Relaxed structures: amorphous Si66Al34 oxide

A learned potential made each cell by melting and quenching, and set its density. DFT then relaxed only the atoms.

A cell of the glass (Al10O53Si19), relaxed in r2SCAN:
82
Lattice="10.5098 0 0 0 10.5098 0 0 0 10.5098" pbc="T T T"
O 7.842 5.731 0.024
Si 8.866 6.949 0.144
O 3.331 10.381 0.081
O 4.727 6.315 0.169
Si 7.368 9.74 0.374
O 1.91 2.081 0.667
O 5.818 8.999 0.724
Si 2.972 0.956 1.219
O 9.078 2.427 1.399
O 5.936 4.127 1.403
O 9.239 7.442 1.609
O 4.325 1.695 1.713
Al 5.05 5.722 1.79
O 7.815 10.16 1.835
O 3.685 8.377 2.082
Si 5.3 8.496 2.271
O 2.192 0.06 2.361
O 5.919 7.048 2.52
O 1.128 7.997 2.468
Al 5.393 2.775 2.551
O 3.745 5.206 2.733
Si 2.365 9.01 2.778
O 7.011 1.933 3.001
Si 8.627 2.46 2.96
Si 10.081 7.768 2.965
O 0.893 4.635 3.096
O 5.656 9.642 3.335
Al 7.079 0.099 3.369
O 8.796 3.984 3.454
Al 2.412 5.131 3.726
O 9.441 1.386 3.787
O 9.683 9.079 3.769
O 9.758 6.478 3.881
Si 10.07 4.882 3.98
O 4.822 3.021 4.16
O 2.602 8.982 4.384
Al 9.643 10.478 4.762
O 2.015 6.451 5.045
O 7.753 10.409 5.072
O 2.691 4.161 5.301
Si 4.172 3.453 5.529
O 10.396 4.547 5.518
Si 2.562 7.907 5.566
O 0.23 0.086 6.079
Al 1.354 5.114 6.188
O 4.05 7.712 6.174
O 5.151 4.511 6.292
O 3.88 2.233 6.534
O 1.584 8.406 6.728
Si 7.265 10.309 6.655
O 5.909 9.4 6.847
O 7.013 1.281 7.228
Si 5.189 8.034 7.246
Si 1.137 9.902 7.21
O 6.129 6.716 7.447
O 2.537 0.2 7.471
O 8.408 9.543 7.455
Si 5.378 5.257 7.688
O 1.156 5.575 7.799
Si 3.285 1.564 7.863
O 3.934 5.768 8.261
O 2.27 2.584 8.62
O 0.419 9.702 8.632
O 4.621 1.213 8.766
Al 6.37 1.637 8.776
O 6.043 4.263 8.774
O 4.48 8.304 8.817
Al 9.273 9.593 8.918
Si 1.058 5.907 9.349
Si 3.803 6.806 9.504
O 10.291 2.44 9.596
O 6.472 0.059 9.718
O 10.165 6.653 9.736
O 2.237 6.962 9.798
Al 4.779 9.913 9.847
O 7.527 2.609 9.881
Si 1.33 2.903 9.917
O 8.823 0.336 10.129
O 8.255 8.475 10.062
O 1.269 4.506 10.17
Si 8.989 1.944 10.397
Al 6.837 4.327 10.351

A cell of the glass (Al10O53Si19), relaxed in r2SCAN:
82
Lattice="10.5098 0 0 0 10.5098 0 0 0 10.5098" pbc="T T T"
Al 9.635 1.108 0.127
O 5.709 1.538 0.28
Si 5.511 3.131 0.307
O 6.604 6.79 0.34
O 1.534 8.339 0.301
O 6.902 9.679 0.429
Al 10.01 4.441 0.705
O 8.667 5.527 0.893
O 2.362 3 1.037
O 3.868 7.249 1.031
O 9.479 9.972 0.98
O 9.981 2.587 1.113
Si 2.517 7.983 1.524
Si 8.018 9.484 1.604
O 4.845 3.504 1.748
Si 7.575 6.494 1.65
O 8.206 7.932 2.029
Si 3.33 3.194 2.29
O 1.66 6.791 2.27
O 0.225 4.515 2.383
O 2.786 9.287 2.451
Si 10.266 2.898 2.769
O 6.738 5.834 2.834
O 7.709 10.432 2.839
O 2.705 4.483 3.099
Si 1.421 5.491 3.143
O 3.342 1.808 3.217
O 8.867 2.851 3.422
Al 3.603 10.493 3.375
O 0.991 2.203 3.475
O 5.221 10.071 3.662
Si 6.674 0.065 4.122
Si 6.375 5.581 4.432
O 0.819 5.932 4.542
O 6.657 1.572 4.608
O 4.8 5.18 4.646
Si 2.085 1.966 4.744
Al 7.828 2.818 4.839
O 2.668 0.326 4.986
O 7.252 4.423 5.019
O 6.68 7.001 5.139
O 7.313 9.56 5.231
O 3.038 3.159 5.34
Si 3.782 4.55 5.746
O 2.018 8.399 5.831
O 0.934 1.829 5.89
Al 1.459 6.764 5.931
Si 7.268 8.185 6.049
O 8.831 2.478 6.175
O 2.766 5.677 6.294
Si 2.614 9.78 6.345
O 8.755 7.825 6.631
Si 10.278 2.569 6.752
O 4.149 9.763 6.857
O 0.318 4.027 7.094
O 4.667 4.176 7.097
O 6.317 8.341 7.347
O 0.394 6.62 7.517
O 1.711 10.321 7.577
Si 9.37 7.216 7.999
Si 5.233 9.349 7.999
O 10.281 1.666 8.126
Al 0.967 5.077 8.231
Si 1.176 0.984 8.534
Si 4.285 4.703 8.545
O 6.027 0.137 8.584
O 8.42 6.027 8.587
O 2.684 4.961 8.819
O 2.235 2.112 8.858
O 5.28 5.885 9.053
O 9.678 8.299 9.143
O 4.558 8.591 9.227
Al 7.115 5.543 9.626
O 4.321 3.517 9.706
O 0.588 0.304 9.932
O 8.127 1.23 9.874
Al 2.326 3.463 9.913
O 0.594 4.446 9.881
Si 6.704 0.515 9.999
O 6.773 3.973 10.307
Al 4.966 7.298 10.253
Al 0.128 9.108 10.314

A cell of the glass (Al10O53Si19), relaxed in r2SCAN:
82
Lattice="10.5098 0 0 0 10.5098 0 0 0 10.5098" pbc="T T T"
Si 3.167 2.098 0.239
Al 0.275 7.762 0.281
O 10.268 4.096 0.38
O 5.577 5.016 0.496
Al 7.408 4.817 0.64
O 5.739 10.221 0.584
Si 7.328 9.89 0.725
O 8.125 0.791 0.813
O 1.673 2.221 0.804
Si 3.306 8.329 0.84
O 4.45 7.352 1.347
O 1.846 7.65 1.265
Si 0.545 3.195 1.44
O 7.614 3.315 1.427
O 4.189 1.72 1.453
Si 4.652 0.193 1.686
O 3.377 9.724 1.66
O 7.287 6.224 1.811
Si 8.348 1.991 1.908
Al 5.488 6.134 1.937
O 9.96 7.36 1.87
O 7.624 8.999 2.013
O 9.93 2.244 2.166
O 1.198 4.278 2.423
Al 8.302 7.497 2.463
Al 0.935 7.649 2.83
O 5.351 0.063 3.124
O 7.657 1.455 3.311
O 0.817 9.224 3.421
O 5.332 5.682 3.613
Al 0.512 4.723 3.916
Si 6.294 1.001 4.008
O 9.317 5.208 3.97
O 1.145 6.489 4.211
O 8.185 7.635 4.348
O 5.397 2.274 4.451
Si 0.511 9.821 4.875
O 1.312 0.718 4.993
O 1.034 3.506 4.983
Si 8.655 6.15 5.077
Si 5.623 5.663 5.181
O 9.441 10.001 5.15
O 6.603 10.482 5.299
Al 7.97 9.2 5.398
O 7.222 5.573 5.592
Si 1.502 2.167 5.699
Si 4.656 2.724 5.815
Si 0.944 7.006 5.841
O 4.793 4.359 5.931
O 1.058 8.611 5.884
O 3.128 2.299 5.986
O 4.865 6.804 6.025
O 9.864 6.56 6.126
O 2.084 6.276 6.699
O 5.569 1.91 6.923
Al 5.783 0.014 6.996
O 0.648 2.063 7.045
Al 3.752 5.967 7.067
O 7.311 8.923 7.06
O 4.279 9.959 7.624
O 8.523 2.528 7.669
Al 6.9 2.293 8.137
Si 10.072 2.566 8.113
O 9.503 9.887 8.074
O 6.948 0.479 8.324
O 1.633 10.143 8.292
O 10.403 4.132 8.399
Si 7.954 9.66 8.382
O 4.332 5.438 8.585
Si 3.174 10.054 8.803
O 6.072 3.41 9.126
Si 0.214 10.383 9.063
O 10.359 1.454 9.312
Si 4.876 4.358 9.643
Si 9.909 5.058 9.641
O 3.373 0.91 9.666
O 0.139 6.488 9.668
O 8.314 5.26 9.765
O 3.292 8.714 9.768
O 7.728 9.068 9.865
O 3.583 3.511 10.111
O 0.177 9.423 10.35

A cell of the glass (Al10O53Si19), relaxed in r2SCAN:
82
Lattice="10.5098 0 0 0 10.5098 0 0 0 10.5098" pbc="T T T"
Al 4.332 1.117 0.056
O 3.353 2.567 0.067
O 0.774 6.831 0.13
O 6.03 8.64 0.235
O 0.852 9.914 0.219
Si 9.953 0.255 0.287
O 8.717 9.764 0.539
O 3.491 10.095 0.665
Al 7.731 8.381 0.93
O 2.751 5.084 1.265
Al 4.492 8.452 1.307
Si 2.03 9.643 1.292
Al 6.204 2.913 1.422
O 7.678 6.42 1.448
O 5.428 1.255 1.548
O 4.795 6.745 1.526
O 10.114 1.206 1.637
Al 1.521 6.528 1.594
O 2.514 8.11 1.676
O 5.109 4.135 1.907
Si 4.185 5.392 2.104
O 7.56 3.253 2.46
O 5.069 9.304 2.705
O 1.589 10.402 2.673
Si 5.528 0.294 2.891
O 7.886 8.349 2.876
O 0.524 6.09 2.99
Si 0.212 0.678 3.062
Al 7.376 6.628 3.207
O 7.101 0.323 3.332
O 3.73 5.648 3.67
O 9.644 10.151 3.726
Si 8.11 9.687 3.842
O 8.538 5.309 3.918
O 4.636 1.076 3.964
Si 7.735 3.696 3.978
O 0.539 1.779 4.219
Si 10.246 5.652 4.303
O 6.048 6.648 4.312
O 8.725 2.747 4.815
O 6.385 3.789 4.813
Si 4.549 6.399 4.875
O 0.258 4.287 5.015
Si 10.275 2.754 5.278
O 10.179 6.866 5.372
O 3.755 7.733 5.362
O 7.757 9.275 5.37
Si 4.143 0.973 5.486
O 2.973 10.342 5.618
O 3.917 2.482 5.973
Al 5.189 3.655 6.032
O 4.521 5.339 6.189
Si 3.006 8.842 6.298
O 5.409 0.423 6.397
O 1.5 8.345 6.646
Si 0.105 7.473 6.846
O 10.331 2.297 6.854
Si 8.163 9.503 6.917
O 8.518 0.516 7.232
O 9.37 8.5 7.266
O 3.972 9.095 7.61
O 5.817 3.842 7.741
Si 5.212 10.139 7.781
O 0.248 6.307 7.9
O 6.741 9.275 7.89
Si 9.278 1.734 8
Al 4.844 5.409 8.058
O 5.543 6.914 8.223
O 8.201 2.913 8.3
Si 6.869 3.516 8.994
O 5.018 0.494 9.082
Al 6.457 7.941 9.152
O 3.831 4.892 9.318
O 9.845 1.138 9.41
Al 0.364 5.611 9.512
O 1.354 4.175 9.687
O 6.911 5.003 9.685
O 8.017 7.397 9.8
O 6.354 2.616 10.207
O 9.368 5.031 10.203
Si 2.825 4.069 10.259
Si 8.07 5.858 10.436

A cell of the glass (Al10O53Si19), relaxed in r2SCAN:
82
Lattice="10.5098 0 0 0 10.5098 0 0 0 10.5098" pbc="T T T"
O 0.496 8.055 0.279
O 8.895 2.657 0.649
Al 5.723 5.455 0.79
Si 7.617 7.071 0.832
O 7.549 5.436 0.942
O 6.391 0.939 0.958
O 2.993 8.399 1.118
O 9.406 10.083 1.089
O 10.15 4.895 1.175
Al 9.85 1.206 1.264
O 5.961 7.244 1.336
Al 4.816 8.667 1.281
Si 1.241 4.798 1.39
Si 10.004 8.653 1.43
O 4.951 4.395 1.846
O 8.776 7.658 1.787
Al 8.737 4.166 1.926
O 1.732 6.115 2.158
O 1.602 3.477 2.268
O 5.048 9.867 2.478
Si 5.947 0.695 2.552
Al 2.048 7.686 2.585
O 7.29 3.561 2.722
O 0.583 8.798 2.687
O 0.213 1.194 2.834
O 5.168 2.027 3.043
Si 5.717 3.574 3.03
O 7.232 0.498 3.536
Al 0.696 2.818 3.572
O 9.7 3.776 3.578
Al 0.397 10.191 3.902
O 2.991 7.892 3.958
O 5.402 4.273 4.482
O 9.363 9.899 4.557
Si 7.828 10.213 4.85
O 1.803 10.011 4.911
O 7.7 5.48 5.014
O 6.9 8.905 5.04
Al 8.921 4.255 5.111
O 1.335 2.407 5.19
O 5.404 6.821 5.255
Si 2.821 8.797 5.268
Si 6.156 5.392 5.397
O 4.321 9.202 5.768
O 8.299 2.891 5.931
Si 5.678 8.288 5.897
O 10.183 4.743 6.22
O 7.734 0.438 6.308
O 2.16 7.905 6.494
Si 1.884 2.172 6.656
O 3.46 1.83 6.895
Si 7.631 1.912 6.948
O 5.975 5.02 7.014
O 6.043 2.235 7.094
O 6.036 8.132 7.464
O 1.083 1.085 7.607
O 1.696 3.621 7.596
Si 0.33 4.655 7.626
O 3.562 5.918 7.622
Si 2.312 6.938 7.753
Si 4.695 2.132 7.901
O 0.972 6.072 8.035
Si 4.902 5.211 8.172
O 8.261 2.133 8.477
O 4.273 3.653 8.538
O 10.037 3.956 8.887
Al 6.674 8.673 8.941
O 2.611 7.756 9.112
O 7.185 10.339 9.084
Si 1.378 0.977 9.208
O 4.922 1.222 9.207
Al 2.59 3.678 9.288
Si 9.333 2.655 9.534
O 5.351 5.681 9.623
O 2.449 2.032 9.678
O 1.773 10.08 9.838
O 10.458 1.437 9.942
O 7.702 7.65 9.872
Si 5.994 0.321 10.028
O 5.306 9.299 10.208
Si 1.963 8.556 10.31
O 2.046 4.746 10.458

A cell of the glass (Al10O53Si19), relaxed in r2SCAN:
82
Lattice="10.5098 0 0 0 10.5098 0 0 0 10.5098" pbc="T T T"
O 0.803 1.403 0.246
O 4.438 1.16 0.311
O 0.885 5.685 0.651
Al 2.212 6.74 0.772
O 3.552 3.623 0.885
Si 5.666 0.346 0.955
O 6.892 7.728 1.182
Al 0.386 8.763 1.53
O 6.674 1.362 1.679
O 9.261 1.374 1.741
Si 0.364 1.339 1.812
O 1.971 8.086 1.929
O 3.299 6.004 1.993
O 5.04 9.912 2.13
Si 3.93 4.486 2.202
O 5.528 4.643 2.262
O 7.904 3.537 2.446
Si 7.95 1.942 2.46
O 0.7 10.317 2.468
Al 7.872 7.479 2.554
O 9.701 7.767 2.653
O 0.997 2.364 2.837
Si 6.874 4.58 3.155
O 7.594 5.979 3.262
Al 2.822 7.29 3.328
Si 5.42 9.054 3.424
O 3.312 3.86 3.515
O 4.481 7.798 3.591
O 7.078 8.769 3.583
O 7.936 1.409 4.001
O 1.334 6.651 4.035
Al 2.252 2.624 4.052
O 2.81 0.875 4.155
Si 10.436 7.372 4.168
Al 1.463 10.175 4.256
O 6.515 3.997 4.615
O 0.064 8.92 4.716
O 5.484 10.03 4.822
O 2.558 8.908 5.033
O 9.421 6.693 5.216
Al 7.149 9.378 5.31
Al 4.123 0.671 5.368
O 4.644 2.289 5.474
Si 8.277 1.536 5.58
O 0.659 0.46 5.736
O 1.633 2.893 5.679
Si 5.894 3.19 5.855
O 9.559 2.404 5.97
O 8.474 10.423 5.959
O 7.278 7.932 6.182
Si 0.564 1.984 6.395
O 7.024 2.118 6.388
Al 10.3 9.536 6.392
Si 8.632 7.166 6.579
Si 2.818 9.049 6.665
O 3.566 10.452 6.835
O 5.591 4.289 6.99
O 3.668 7.836 7.337
O 9.586 8.263 7.372
O 1.342 9.023 7.448
O 8.354 5.896 7.517
O 0.567 1.675 7.996
Si 5.323 4.574 8.541
O 0.455 6.262 8.61
O 4.066 5.594 8.691
Si 3.868 7.197 8.814
Al 0.637 7.981 8.816
Si 7.904 6.087 9.067
O 7.619 7.688 9.248
O 2.654 2.409 9.287
O 5.101 3.172 9.295
O 6.553 5.266 9.297
Si 1.057 2.313 9.421
O 0.306 3.721 9.528
O 2.525 7.477 9.693
O 5.061 7.847 9.677
Si 0.069 5.295 9.837
O 8.979 5.509 10.11
Si 3.941 2.579 10.228
Si 6.506 8.302 10.254
O 0.134 8.652 10.357
O 6.433 9.932 10.372
